Relaxed structures: P63/mmc Os(10-10) on C2/c CaAl4O7(100)

4 cells of Os(10-10) on 1 of CaAl4O7(100), with [1-210] along [001]; the film is strained by +2.7% and −0.3% in the plane and −0.5% along its normal. The learned potential PET-MAD placed the film on the substrate, for up to three pairs of terminations. DFT then relaxed up to 6 Å on each side of the interface, with the rest of the substrate held and the rest of the film rigid, and the same atoms of each slab alone.

The interface (Al24Ca6O42Os40), relaxed in r2SCAN+rVV10:
112
Lattice="5.441 0 0 0 8.8619 0 0 0 43.2" pbc="T T F"
O 3.194 8.642 7.042
Ca 4.058 6.538 7.456
O 4.976 2.255 7.927
O 3.003 4.479 7.862
Al 4.218 0.773 8.113
O 0.117 5.064 8.093
Al 1.886 8.493 8.304
Al 4.449 3.763 8.514
Al 1.705 5.212 8.719
O 2.229 6.866 8.73
O 0.091 8.486 8.761
O 2.783 0.875 9.199
O 4.25 3.864 10.354
O 1.527 4.707 10.406
Al 0.106 8.076 10.65
Al 2.832 0.796 10.935
O 4.891 6.548 11.152
Al 2.738 3.845 11.333
Al 5.406 4.893 11.26
O 1.686 8.389 11.336
O 4.463 0.391 11.369
O 2.262 2.237 11.652
Ca 0.402 1.705 12.787
O 0.402 4.14 12.787
O 3.123 4.722 12.787
Ca 3.123 7.157 12.787
O 1.822 0.466 14.198
O 4.116 2.263 14.247
O 1.395 6.599 14.247
O 4.542 8.396 14.198
Al 3.604 3.909 14.264
Al 0.884 4.953 14.264
Al 3.436 0.766 14.793
Al 0.715 8.095 14.793
O 2.036 3.926 15.156
O 4.756 4.936 15.156
O 3.329 0.505 16.561
O 0.608 8.357 16.561
Al 1.929 3.664 16.924
Al 4.649 5.197 16.924
Al 1.76 0.522 17.453
O 1.249 2.168 17.47
O 3.543 3.965 17.518
O 0.822 4.897 17.518
O 3.97 6.694 17.47
Al 4.481 8.34 17.453
O 4.962 0.291 18.93
Ca 4.962 2.726 18.93
Ca 2.242 6.136 18.93
O 2.242 8.571 18.93
O 3.687 4.864 20.229
O 3.168 2.149 20.279
O 0.462 6.713 20.32
Al 2.684 0.51 20.423
O 0.961 3.985 20.392
Al 5.407 8.355 20.422
Al 2.611 3.656 20.888
Al 5.249 5.226 20.873
O 1.185 0.328 21.403
O 3.884 8.479 21.387
O 5.228 5.054 22.647
O 2.607 3.871 22.655
O 0.137 2.296 23.019
Al 0.828 0.773 23.134
Al 3.575 8.15 23.135
Al 0.917 3.753 23.17
O 3.065 6.506 23.264
Al 3.691 4.927 23.709
O 2.291 0.189 23.909
O 5.105 8.526 23.874
Ca 1.008 6.732 24.107
O 1.103 4.52 24.71
Os 5.015 4.565 26.103
Os 2.369 0.143 26.186
Os 5.09 0.08 26.194
Os 2.421 4.491 26.206
Os 0.988 2.274 26.892
Os 3.749 2.351 26.887
Os 3.723 6.705 26.904
Os 1.022 6.761 26.968
Os 1.012 0.104 28.418
Os 3.736 0.096 28.41
Os 1.023 4.521 28.485
Os 3.747 4.531 28.503
Os 2.375 2.314 29.202
Os 5.096 2.321 29.203
Os 5.093 6.743 29.217
Os 2.378 6.752 29.217
Os 2.376 0.101 30.823
Os 5.095 0.102 30.82
Os 2.375 4.527 30.817
Os 5.102 4.527 30.827
Os 1.016 2.313 31.577
Os 3.736 2.313 31.577
Os 1.016 6.744 31.577
Os 3.736 6.744 31.577
Os 1.016 0.098 33.176
Os 3.737 0.098 33.176
Os 1.016 4.529 33.176
Os 3.737 4.529 33.176
Os 2.377 2.313 33.949
Os 5.098 2.313 33.949
Os 2.377 6.744 33.949
Os 5.098 6.744 33.949
Os 2.379 0.098 35.509
Os 5.099 0.098 35.509
Os 2.379 4.529 35.509
Os 5.099 4.529 35.509
Os 1.019 2.315 36.15
Os 3.739 2.315 36.15
Os 1.019 6.746 36.15
Os 3.739 6.746 36.15

The strained slab of P63/mmc Os(10-10) alone (Os40), relaxed in r2SCAN+rVV10:
40
Lattice="5.441 0 0 0 8.8619 0 0 0 23.04" pbc="T T F"
Os 2.38 0.115 6.564
Os 5.101 0.115 6.564
Os 2.38 4.546 6.564
Os 5.101 4.546 6.564
Os 1.02 2.329 7.204
Os 3.741 2.329 7.204
Os 1.02 6.76 7.204
Os 3.74 6.76 7.204
Os 1.02 0.113 8.785
Os 3.741 0.113 8.785
Os 1.02 4.544 8.785
Os 3.741 4.544 8.785
Os 2.38 2.33 9.536
Os 5.101 2.33 9.536
Os 2.38 6.761 9.536
Os 5.101 6.761 9.536
Os 2.38 0.114 11.138
Os 5.101 0.114 11.138
Os 2.38 4.545 11.138
Os 5.101 4.545 11.138
Os 1.02 2.329 11.903
Os 3.74 2.329 11.903
Os 1.02 6.76 11.903
Os 3.74 6.76 11.903
Os 1.02 0.114 13.502
Os 3.74 0.114 13.502
Os 1.02 4.545 13.502
Os 3.74 4.545 13.502
Os 2.381 2.329 14.275
Os 5.102 2.329 14.275
Os 2.381 6.76 14.275
Os 5.102 6.76 14.275
Os 2.383 0.114 15.834
Os 5.103 0.114 15.834
Os 2.383 4.545 15.834
Os 5.103 4.545 15.834
Os 1.023 2.331 16.476
Os 3.743 2.331 16.476
Os 1.023 6.761 16.476
Os 3.743 6.761 16.476
